Relaxed surfaces of TmIrSn (P-62m)

Miller indices refer to the conventional cell with roughly a = 7.4 Å, c = 3.9 Å. A slab's termination, or an adsorbate's site, needn't be the most stable one. Unless it was free, the lattice is the bulk crystal's, which may come from another functional.

A (11-21) slab (12 Ir, 12 Sn and 12 Tm atoms), relaxed in r2SCAN with the first 18 atoms held:
36
Lattice="8.3719 0 0 -1.5603 8.2252 0 0 0 24.6409" pbc="T T F"
Ir 1.75 2.114 10.319
Sn 0.004 0.005 10.388
Tm 4.837 5.841 10.833
Sn 4.367 2.615 10.951
Sn 1.755 4.778 10.951
Tm 7.449 2.967 11.396
Tm 1.527 7.872 11.396
Ir 5.936 0.429 11.653
Ir -0.685 5.912 11.653
Ir 3.501 4.227 12.988
Sn 1.755 2.119 13.057
Tm 6.588 7.955 13.502
Sn 6.118 4.728 13.62
Sn 3.505 6.892 13.62
Tm 4.837 1.76 14.065
Tm 0.828 5.081 14.065
Ir 7.687 2.542 14.322
Ir 1.065 8.026 14.322
Sn 5.019 6.06 7.593
Ir 6.676 8.062 7.823
Sn 2.562 0.421 8.09
Sn -0.063 2.596 8.09
Tm 3.069 3.706 8.291
Tm 5.709 0.782 8.801
Tm -0.295 5.754 8.801
Ir 5.89 3.774 8.991
Ir 2.61 6.49 8.991
Ir 5.234 6.32 15.622
Sn 3.544 4.279 16.035
Tm 1.594 1.925 16.078
Sn 6.933 0.687 16.456
Sn -0.617 6.94 16.456
Tm 6.72 3.873 16.574
Tm 2.552 7.324 16.574
Ir 4.567 1.889 16.699
Ir 1.004 4.839 16.699

A (10-11) slab (12 Ir, 12 Sn and 12 Tm atoms), relaxed in r2SCAN with the first 14 atoms held:
36
Lattice="7.4454 0 0 3.7227 7.4986 0 0 0 28.1497" pbc="T T F"
Sn 10.189 7.017 11.807
Ir 7.445 6.628 12.039
Tm 4.44 1.954 12.588
Ir 7.445 1.954 12.588
Ir 3.723 4.78 13.136
Sn 6.466 4.39 13.368
Tm 5.226 7.215 13.916
Sn 1.958 2.931 14.233
Tm 8.948 6.147 14.55
Sn 6.466 1.473 15.099
Ir 3.723 1.083 15.331
Tm 4.44 3.909 15.879
Ir 7.445 3.909 15.879
Ir 3.723 6.734 16.428
Sn 5.668 6.289 7.72
Tm 1.543 2.255 8.186
Sn 2.863 5.079 8.431
Ir 7.625 4.726 8.829
Ir 3.791 7.492 9.316
Tm 8.235 7.44 9.415
Sn 6.354 2.477 9.779
Ir 3.613 2.754 9.909
Tm 5.25 5.212 10.674
Sn 1.946 0.942 10.995
Tm 8.919 4.168 11.265
Sn 6.473 6.346 16.585
Tm 1.486 1.683 17.167
Sn 9.418 4.896 17.497
Tm 5.255 0.552 17.85
Ir 3.628 3.028 18.586
Sn 6.316 3.349 18.597
Ir 7.378 5.796 19.029
Tm 4.5 5.913 19.014
Ir 7.738 1.218 19.525
Sn 2.894 0.643 19.992
Tm 8.938 3.49 20.219

A (10-10) slab (6 Ir, 6 Sn and 6 Tm atoms), relaxed in r2SCAN:
18
Lattice="3.8281 0 0 0 7.4454 0 0 0 26.954" pbc="T T F"
Tm 0 5.746 7.853
Sn 1.914 0.99 8.252
Ir 1.914 3.772 8.355
Ir 0 0.031 10.219
Tm 0 2.998 10.227
Sn 1.914 5.556 10.343
Sn 1.914 0.985 11.92
Ir 1.914 3.741 12.409
Tm 0 5.961 12.904
Tm 0 2.238 14.05
Ir 1.914 0.019 14.545
Sn 1.914 4.707 15.034
Sn 1.914 1.833 16.611
Ir 0 3.754 16.735
Tm 0 6.721 16.727
Ir 1.914 0.05 18.599
Sn 1.914 4.713 18.702
Tm 0 2.023 19.101

A (30-32) slab (24 Ir, 24 Sn and 24 Tm atoms), relaxed in r2SCAN:
72
Lattice="7.4454 0 0 0 17.2682 0 0 0 25.9093" pbc="T T F"
Sn 2.865 2.299 7.553
Tm 1.531 16.701 7.849
Sn 1.815 13.425 7.916
Ir 0.27 1.908 8.087
Tm 0.79 4.765 8.111
Ir 3.558 4.752 8.142
Sn 2.857 7.389 8.092
Ir 0.174 7.678 8.244
Tm 1.477 10.222 8.522
Sn 6.477 12.285 8.894
Sn 5.65 6.137 9.218
Tm 5.333 9.35 9.193
Sn 6.28 17.257 9.328
Ir 3.611 0.326 9.39
Ir 3.694 11.863 9.463
Tm 4.43 14.677 9.479
Ir 7.418 14.797 9.511
Tm 5.248 2.922 9.649
Tm 1.438 1.942 10.475
Sn 2.726 4.861 10.615
Ir 7.421 4.523 10.786
Tm 0.733 7.402 10.833
Ir 3.762 7.376 10.795
Sn 1.978 15.983 10.845
Ir 7.431 10.268 10.884
Tm 1.477 12.765 11.101
Sn 2.795 9.905 11.234
Tm 5.217 11.864 11.928
Sn 6.425 14.704 11.991
Ir 7.378 17.21 12.073
Tm 4.436 0.018 12.154
Ir 3.722 2.867 12.205
Ir 3.703 14.389 12.209
Sn 5.632 8.662 12.325
Sn 6.479 2.521 12.524
Tm 5.23 5.438 12.482
Tm 1.507 4.469 13.427
Sn 2.756 7.386 13.385
Sn 1.909 1.245 13.584
Ir -0.001 7.04 13.704
Ir 7.426 12.786 13.7
Tm 0.713 9.889 13.756
Ir 3.655 9.965 13.836
Sn 2.703 12.471 13.918
Tm 1.495 15.311 13.982
Sn 6.517 0.002 14.676
Tm 5.2 14.411 14.808
Ir 3.708 16.907 15.025
Ir 0.04 2.531 15.114
Tm 4.456 2.505 15.077
Ir 3.699 5.384 15.123
Sn 5.701 11.193 15.065
Sn 6.449 5.046 15.294
Tm 5.161 7.965 15.434
Tm 1.526 6.985 16.26
Ir 3.695 12.378 16.398
Tm 0.707 12.498 16.431
Ir 7.416 15.312 16.446
Ir 7.334 9.581 16.519
Sn 2.557 9.918 16.581
Tm 1.611 0.557 16.716
Sn 1.928 3.77 16.691
Sn 2.754 14.89 17.015
Tm 5.199 16.954 17.387
Ir 3.896 2.229 17.665
Sn 6.58 2.518 17.817
Tm 4.513 5.142 17.798
Ir 7.28 5.155 17.767
Ir 3.992 7.999 17.823
Sn 5.537 13.75 17.993
Tm 5.253 10.475 18.06
Sn 6.588 7.608 18.356

A (20-21) slab (15 Ir, 15 Sn and 15 Tm atoms), relaxed in r2SCAN with the first 15 atoms held:
45
Lattice="7.4454 0 0 3.7227 10.0096 0 0 0 26.8717" pbc="T T F"
Tm 4.44 2.928 11.349
Ir 7.445 2.928 11.349
Sn 6.466 0.372 11.413
Ir 3.723 0.08 11.76
Tm 8.948 7.533 11.824
Sn 1.958 4.392 12.582
Tm 1.503 1.251 13.34
Ir 3.723 8.705 13.404
Tm 4.44 5.856 13.815
Ir 7.445 5.856 13.815
Sn 6.466 8.413 13.751
Sn 6.466 3.3 13.879
Ir 3.723 3.008 14.226
Tm 5.226 0.451 14.29
Sn 9.404 7.32 15.048
Sn 5.535 8.254 7.737
Tm 5.143 5.187 8.622
Sn 6.583 2.364 8.659
Ir 3.868 2.73 8.744
Sn 10.158 7.309 8.705
Ir 3.706 9.806 8.957
Tm 8.209 9.902 9.037
Ir 7.45 7.111 9.282
Tm 8.991 4.547 9.414
Sn 1.898 1.419 10.045
Tm 5.192 8.286 10.902
Ir 3.693 5.732 10.955
Sn 6.504 5.484 11.297
Tm 8.943 4.182 15.828
Ir 7.434 1.63 15.911
Sn 2.738 1.304 16.138
Sn 6.483 6.278 16.281
Tm 4.465 8.783 16.297
Ir 7.499 8.815 16.312
Ir 3.729 5.925 16.734
Tm 5.204 3.406 16.819
Sn 5.644 0.273 17.673
Ir 7.587 4.71 18.177
Tm 9.039 7.13 18.241
Tm 0.763 1.782 18.589
Ir 3.525 1.792 18.568
Ir 3.89 8.888 18.883
Sn 2.772 4.287 18.964
Tm 5.218 6.351 19.009
Sn 6.578 9.201 19.008
